Relaxed surfaces of SrCuGe3 (I4mm)

Miller indices refer to the conventional cell with roughly a = 4.5 Å, c = 10.1 Å. A slab's termination, or an adsorbate's site, needn't be the most stable one. Unless it was free, the lattice is the bulk crystal's, which may come from another functional.

A (112) slab (6 Cu, 18 Ge and 6 Sr atoms), relaxed in r2SCAN+rVV10 with the first 10 atoms held:
30
Lattice="5.8974 0 0 0 6.2761 0 0 0 29.9765" pbc="T T F"
Cu 5.588 0 13.014
Ge 3.828 1.569 13.761
Sr 0.889 3.138 13.767
Ge 3.828 4.707 13.761
Ge 1.746 0 14.306
Cu 3.918 3.138 15.671
Sr 5.117 0 16.424
Ge 2.158 1.569 16.418
Ge 2.158 4.707 16.418
Ge 0.076 3.138 16.963
Cu 2.842 0 8.169
Ge 1.158 1.717 8.383
Ge 1.158 4.559 8.383
Sr 4.093 3.138 8.494
Ge 5.133 0 8.764
Cu 1.327 3.138 10.432
Ge 5.498 1.537 11.065
Ge 5.498 4.739 11.065
Sr 2.553 0 11.153
Ge 3.411 3.138 11.675
Cu 2.249 0 18.336
Sr 3.444 3.138 18.987
Ge 0.457 1.549 19.09
Ge 0.457 4.727 19.09
Ge 4.274 0 19.715
Cu 0.701 3.138 20.971
Sr 1.768 0 21.748
Ge 4.775 1.662 21.811
Ge 4.775 4.614 21.811
Ge 2.807 3.138 22.159

A (100) slab (6 Cu, 18 Ge and 6 Sr atoms), relaxed in r2SCAN+rVV10:
30
Lattice="4.4379 0 0 0 9.9865 0 0 0 26.4947" pbc="T T F"
Ge 0 2.522 7.63
Ge 2.219 1.083 7.711
Sr 2.219 4.957 7.769
Ge 0 7.552 7.868
Cu 2.219 8.657 7.966
Ge 2.219 2.484 9.908
Ge 0 5.959 9.932
Sr 0 0.037 9.978
Cu 0 3.554 9.959
Ge 2.219 7.426 9.978
Sr 2.219 4.937 12.127
Cu 2.219 8.563 12.144
Ge 2.219 0.997 12.174
Ge 0 2.447 12.16
Ge 0 7.469 12.16
Ge 2.219 2.476 14.335
Ge 0 5.99 14.321
Ge 2.219 7.44 14.335
Cu 0 3.57 14.351
Sr 0 9.93 14.367
Ge 0 2.433 16.517
Sr 2.219 5.031 16.516
Cu 2.219 8.547 16.536
Ge 2.219 0.966 16.562
Ge 0 7.478 16.587
Cu 0 3.664 18.528
Ge 2.219 2.558 18.627
Sr 0 9.95 18.726
Ge 0 6.076 18.784
Ge 2.219 7.515 18.865

A (103) slab (6 Cu, 18 Ge and 6 Sr atoms), relaxed in r2SCAN+rVV10 with the first 10 atoms held:
30
Lattice="4.4379 0 0 -2.2189 8.3214 0 0 0 30.0462" pbc="T T F"
Ge 0 2.713 13.026
Ge 0 0.054 13.179
Sr 0 5.993 13.701
Cu 2.219 3.368 13.9
Ge 2.219 0.938 14.357
Ge 2.219 7.484 15.689
Ge 2.219 4.825 15.842
Sr 0 2.443 16.364
Cu 0 8.14 16.563
Ge 0 5.709 17.02
Ge -0.002 7.069 7.666
Ge 2.218 1.261 7.811
Sr 2.218 4.634 8.308
Cu -0.001 1.97 8.733
Ge 2.218 7.908 8.988
Ge -0.001 6.281 10.309
Ge -0.001 3.627 10.457
Sr 2.219 1.179 11.087
Cu 2.218 6.899 11.258
Ge 2.218 4.484 11.672
Ge 2.219 3.89 18.331
Ge 2.222 1.202 18.606
Sr 2.221 7.151 19.012
Cu 0.001 4.609 19.229
Ge 0.003 2.159 19.686
Ge 2.22 0.236 21.166
Ge 0.003 5.989 21.26
Sr 2.221 3.647 21.561
Cu 0.001 0.791 21.685
Ge 2.222 6.831 22.574

A (215) slab (8 Cu, 24 Ge and 8 Sr atoms), relaxed in r2SCAN+rVV10 with the first 17 atoms held:
40
Lattice="8.6122 0 0 -2.895 8.111 0 0 0 25.9587" pbc="T T F"
Sr 4.039 0.795 10.876
Ge 0.587 5.656 10.885
Ge 3.157 6.274 11.22
Ge 7.195 0.999 11.923
Cu 0.931 1.772 11.99
Ge 5.769 3.218 12.293
Sr -2.286 6.468 12.284
Ge -0.274 3.835 12.627
Ge 0.87 6.671 13.331
Cu 3.218 7.444 13.397
Ge 2.339 0.779 13.701
Sr 2.896 4.029 13.692
Ge 4.908 1.397 14.035
Ge 6.052 4.233 14.739
Cu -0.212 5.006 14.805
Sr -0.534 1.591 15.1
Ge 4.626 6.452 15.109
Ge 2.892 0.368 7.805
Ge 1.624 2.541 7.851
Sr 2.184 5.784 8.111
Cu 5.205 1.037 8.22
Ge 4.13 3.157 8.352
Ge 5.427 5.9 9.04
Cu -0.889 6.73 9.314
Ge 4.121 8.084 9.306
Sr 7.389 3.285 9.415
Ge 0.874 0.702 9.748
Ge 2.033 3.426 10.474
Cu 4.356 4.252 10.608
Ge -1.415 7.054 15.414
Ge 2.629 1.886 16.222
Cu 5.014 2.534 16.274
Sr 1.778 7.32 16.492
Ge 1.21 4.039 16.603
Ge 3.727 4.635 16.941
Cu 1.307 0.257 17.407
Ge 4.843 7.386 17.708
Ge 6.605 1.51 17.847
Sr 6.869 4.734 17.813
Ge 0.378 2.214 18.447

A (213) slab (7 Cu, 21 Ge and 7 Sr atoms), relaxed in r2SCAN+rVV10 with the first 13 atoms held:
35
Lattice="5.8974 0 0 1.6698 9.7819 0 0 0 26.9985" pbc="T T F"
Cu 3.03 5.523 11.236
Ge 1.27 3.81 11.529
Ge 1.27 6.83 12.382
Ge 5.085 5.172 12.48
Sr 4.229 8.338 12.814
Cu 1.36 1.781 12.941
Ge 5.498 0.068 13.234
Ge 5.498 3.088 14.086
Ge 3.416 1.43 14.184
Sr 2.559 4.597 14.519
Cu 1.36 7.821 14.646
Ge 5.498 6.108 14.939
Ge 5.498 9.128 15.791
Sr 5.864 0.145 7.9
Ge 2.874 1.414 8.176
Cu 4.574 3.123 8.333
Ge 0.992 3.009 8.896
Ge 2.915 4.774 8.859
Sr 5.838 6.002 9.463
Ge 2.921 7.448 9.636
Cu 4.639 9.227 9.632
Ge 1.275 0.833 10.677
Ge 6.765 8.831 10.733
Sr 4.23 2.296 11.16
Ge 3.388 7.44 15.969
Sr 0.913 0.898 16.09
Cu 5.678 4.09 16.347
Ge 3.907 2.409 16.718
Ge 1.828 3.649 17.625
Ge 3.894 5.307 17.604
Cu 4.143 0.32 18.03
Sr 6.823 6.891 17.968
Ge 3.965 8.481 18.355
Ge 0.371 0.098 19.089
Ge 2.357 1.575 19.157

A (213) slab (7 Cu, 21 Ge and 7 Sr atoms), relaxed in r2SCAN+rVV10 with the first 13 atoms held:
35
Lattice="5.8974 0 0 1.6698 9.7819 0 0 0 27.2058" pbc="T T F"
Ge 5.498 0.068 11.402
Ge 5.498 3.088 12.255
Ge 3.416 1.43 12.353
Sr 2.559 4.597 12.687
Cu 1.36 7.821 12.814
Ge 5.498 6.108 13.107
Ge 5.498 9.128 13.959
Ge 3.416 7.47 14.057
Sr 0.889 0.855 14.392
Cu 5.588 4.08 14.519
Ge 3.828 2.367 14.812
Ge 3.828 5.387 15.664
Ge 1.746 3.729 15.762
Ge 2.728 7.489 8.233
Cu 4.414 9.236 8.275
Ge 6.698 8.954 8.716
Ge 1.058 0.984 8.853
Sr 4.072 2.32 9.297
Ge 1.201 3.758 9.647
Cu 2.925 5.496 9.606
Ge 5.142 5.186 10.472
Ge 1.209 6.935 10.483
Sr 4.232 8.327 11.083
Cu 1.338 1.776 11.197
Sr 6.805 6.933 16.004
Cu 3.933 0.346 16.223
Ge 3.777 8.46 16.514
Ge 2.139 1.656 17.477
Ge 1.777 9.781 17.566
Sr 5.125 3.207 17.742
Cu 4.046 6.375 17.896
Ge 2.244 4.674 18.248
Ge 6.192 6.028 19.026
Ge 2.228 7.619 19.128
Sr 5.103 9 19.286

A (217) slab (9 Cu, 27 Ge and 9 Sr atoms), relaxed in r2SCAN+rVV10 with the first 17 atoms held:
45
Lattice="8.6122 0 0 -1.1434 9.8573 0 0 0 25.5263" pbc="T T F"
Ge 8.338 0.967 10.876
Sr 2.896 7.329 11.175
Ge 4.626 4.533 11.417
Ge 7.195 3.832 11.455
Cu -0.212 5.969 11.763
Ge 6.052 6.696 12.034
Sr 1.752 3.2 12.334
Ge 3.482 0.404 12.576
Ge 4.908 9.56 12.613
Cu 7.257 1.841 12.921
Ge 4.908 2.567 13.193
Sr -0.534 8.929 13.492
Ge 1.196 6.133 13.734
Ge 3.765 5.432 13.772
Cu 4.97 7.569 14.08
Ge 2.621 8.296 14.351
Sr 6.934 4.8 14.65
Ge 0.506 7.004 7.72
Sr -1.057 9.853 7.811
Ge 2.918 6.311 8.023
Ge 1.931 9.064 8.463
Cu 4.16 8.315 8.601
Sr 6.239 5.717 8.836
Ge 8.001 2.92 8.984
Ge 1.92 2.308 9.111
Cu 3.086 4.406 9.581
Ge 0.783 5.067 9.664
Sr 5.063 1.559 9.949
Ge 5.826 8.646 10.206
Ge -0.222 7.933 10.267
Cu 2.067 0.249 10.58
Ge -0.002 1.946 14.947
Ge 2.603 1.379 14.99
Cu 3.915 3.452 15.29
Ge 1.502 4.038 15.544
Sr 5.765 0.719 15.837
Ge 6.368 7.765 16.125
Ge 0.246 7.039 16.17
Cu 1.3 9.173 16.181
Ge 0.257 0.109 16.92
Sr 3.513 6.258 16.892
Ge 5.487 3.703 17.145
Cu 0.145 4.955 17.312
Ge 7.85 2.752 17.431
Ge 6.62 5.813 18.002

A (105) slab (6 Cu, 18 Ge and 6 Sr atoms), relaxed in r2SCAN+rVV10 with the first 13 atoms held:
30
Lattice="4.4379 0 0 -2.2189 12.1665 0 0 0 25.9471" pbc="T T F"
Cu 0 1.469 10.962
Sr 2.219 4.073 11.343
Ge 0 6.512 11.354
Ge 0 9.14 11.787
Ge 2.219 7.116 12.698
Cu 2.219 9.588 12.783
Sr 2.219 0.026 13.164
Ge 0 2.465 13.176
Ge 0 5.093 13.608
Ge 2.219 3.07 14.519
Cu 2.219 5.541 14.604
Sr 0 8.146 14.985
Ge 2.219 10.585 14.997
Ge 2.219 2.542 7.588
Sr 0 0.197 7.821
Ge 2.219 4.99 8.187
Ge 0 3.067 9.034
Cu 0 5.432 9.237
Ge 0 10.553 9.445
Sr 2.219 8.007 9.518
Ge 2.219 1.052 9.978
Ge 2.219 11.143 10.85
Ge 0 0.987 15.515
Cu 2.219 1.387 16.207
Ge 0 11.166 16.443
Sr 0 4.181 16.709
Ge 2.219 6.555 16.837
Ge 2.219 9.099 17.35
Cu 0 9.357 18.027
Ge 0 6.975 18.338

A (101) slab (8 Cu, 24 Ge and 8 Sr atoms), relaxed in r2SCAN+rVV10 with the first 18 atoms held:
40
Lattice="5.8974 0 0 -2.5579 8.2235 0 0 0 31.6219" pbc="T T F"
Ge 1.27 1.879 12.764
Ge 2.94 5.991 12.764
Cu 3.03 3.559 13.208
Cu -1.198 7.671 13.208
Ge -0.812 2.725 14.194
Ge 0.858 6.836 14.194
Ge 5.498 0.162 14.792
Ge 1.27 4.274 14.792
Sr 2.559 1.356 15.811
Sr -1.668 5.467 15.811
Ge -0.4 2.557 16.82
Ge 1.27 6.669 16.82
Cu 5.588 0.126 17.264
Cu 1.36 4.238 17.264
Ge 3.416 3.403 18.249
Ge -0.812 7.515 18.249
Ge 3.828 0.84 18.848
Ge -0.4 4.952 18.848
Sr 5.839 0.032 7.947
Ge 2.932 1.21 8.713
Ge -1.312 5.321 8.826
Cu 4.652 2.883 9.301
Cu 0.378 7.054 9.331
Ge 0.92 2.156 9.993
Ge 2.432 6.069 10.001
Ge 2.905 3.645 10.733
Ge -1.388 7.701 10.791
Sr 4.215 0.692 11.768
Sr 0.002 4.774 11.789
Sr 2.559 6.124 19.843
Sr 0.884 2.054 19.854
Ge -0.405 7.344 20.858
Ge 3.882 3.21 20.967
Cu 3.974 0.773 21.301
Cu -0.236 4.889 21.315
Ge 1.828 4.004 22.325
Ge -2.376 8.198 22.288
Ge 2.22 1.51 22.951
Ge 3.893 5.592 22.958
Sr 0.91 6.821 23.647

A (301) slab (16 Cu, 48 Ge and 16 Sr atoms), relaxed in r2SCAN+rVV10 with the first 30 atoms held:
80
Lattice="8.8758 0 0 -2.2189 15.1432 0 0 0 27.1066" pbc="T T F"
Ge 2.219 10.556 11.507
Ge 6.657 10.556 11.507
Ge 0 12.013 11.722
Ge 4.438 12.013 11.722
Sr 2.219 14.494 12.09
Sr 6.657 14.494 12.09
Ge 2.219 1.809 12.454
Ge 6.657 1.809 12.454
Cu 0 2.889 12.614
Cu 4.438 2.889 12.614
Ge 0 5.291 12.97
Ge 4.438 5.291 12.97
Ge 2.219 6.748 13.186
Ge 6.657 6.748 13.186
Sr 0 9.23 13.553
Sr 4.438 9.23 13.553
Ge 2.219 11.688 13.917
Ge 6.657 11.688 13.917
Cu 0 12.768 14.077
Cu 4.438 12.768 14.077
Ge 2.219 0.027 14.433
Ge 6.657 0.027 14.433
Ge 0 1.484 14.649
Ge 4.438 1.484 14.649
Sr 2.219 3.965 15.017
Sr 6.657 3.965 15.017
Ge 0 6.423 15.381
Ge 4.438 6.423 15.381
Cu 2.219 7.504 15.541
Cu 6.657 7.504 15.541
Sr 0.003 0.019 7.931
Ge 2.205 2.532 8.277
Ge 6.673 2.531 8.275
Cu 0.002 3.644 8.544
Cu 4.438 3.665 8.521
Ge 0.006 6.054 8.606
Ge 4.437 6.077 8.611
Ge 2.215 7.477 8.726
Ge 6.664 7.476 8.734
Sr 0.003 9.868 9.219
Sr 4.435 9.863 9.217
Ge 6.659 12.31 9.485
Ge 2.219 12.354 9.548
Cu -0.02 13.381 9.793
Cu 4.459 13.377 9.789
Ge 2.321 0.606 9.938
Ge 6.553 0.6 9.929
Ge -0.011 2.096 10.316
Ge 4.441 2.076 10.255
Sr 2.228 4.684 10.694
Sr 6.648 4.685 10.692
Ge 0.001 7.111 10.989
Ge 4.436 7.117 10.999
Cu 2.217 8.164 11.175
Cu 6.659 8.164 11.173
Ge 2.219 9.891 15.894
Ge 6.657 9.89 15.899
Ge -0.003 11.347 16.067
Ge 4.438 11.354 16.068
Sr 2.203 13.88 16.425
Sr 6.674 13.882 16.424
Ge 6.659 1.173 16.816
Ge 2.218 1.263 16.905
Cu -0.005 2.331 16.964
Cu 4.442 2.329 16.964
Ge 0.045 4.747 17.351
Ge 4.395 4.746 17.353
Ge 2.223 6.121 17.656
Ge 6.657 6.134 17.666
Sr 0.003 8.567 17.867
Sr 4.437 8.572 17.868
Ge 2.22 11.117 18.197
Ge 6.66 11.115 18.211
Cu -0.001 12.255 18.244
Cu 4.442 12.252 18.244
Ge 0.004 14.61 18.811
Ge 4.439 14.616 18.782
Ge 0.027 0.907 19.032
Ge 4.414 0.901 19.032
Sr 6.657 3.216 19.171

A (111) slab (7 Cu, 21 Ge and 7 Sr atoms), relaxed in r2SCAN+rVV10 with the first 12 atoms held:
35
Lattice="6.2761 0 0 -3.1381 10.4679 0 0 0 25.5506" pbc="T T F"
Sr 0 3.824 11.118
Ge 3.138 4.789 11.422
Ge 1.569 0.961 11.863
Ge 4.707 0.961 11.863
Cu 0 7.237 12.191
Sr 3.138 8.588 12.615
Ge 0 9.553 12.918
Ge -1.569 5.724 13.36
Ge 1.569 5.724 13.36
Cu 0 1.532 13.687
Sr 3.138 2.884 14.112
Ge 0 3.849 14.415
Cu 0 3.477 8.185
Sr 3.138 4.721 8.265
Ge 0 5.865 8.377
Ge 1.731 1.872 8.76
Ge 4.545 1.872 8.76
Cu 3.138 8.278 9.624
Sr 0 9.498 9.606
Ge 0 0.169 9.693
Ge -1.492 6.671 10.269
Ge 1.492 6.671 10.269
Cu 3.138 2.454 10.742
Ge 1.558 0.035 14.857
Ge 4.718 0.035 14.857
Cu 3.138 6.291 15.123
Sr 0 7.603 15.717
Ge 3.138 8.493 15.924
Ge 1.66 4.878 16.437
Ge 4.616 4.878 16.437
Cu 3.138 0.771 16.619
Sr 0 2.248 17.151
Ge 3.138 3.103 17.354
Ge -1.827 9.809 17.582
Ge 1.827 9.809 17.582
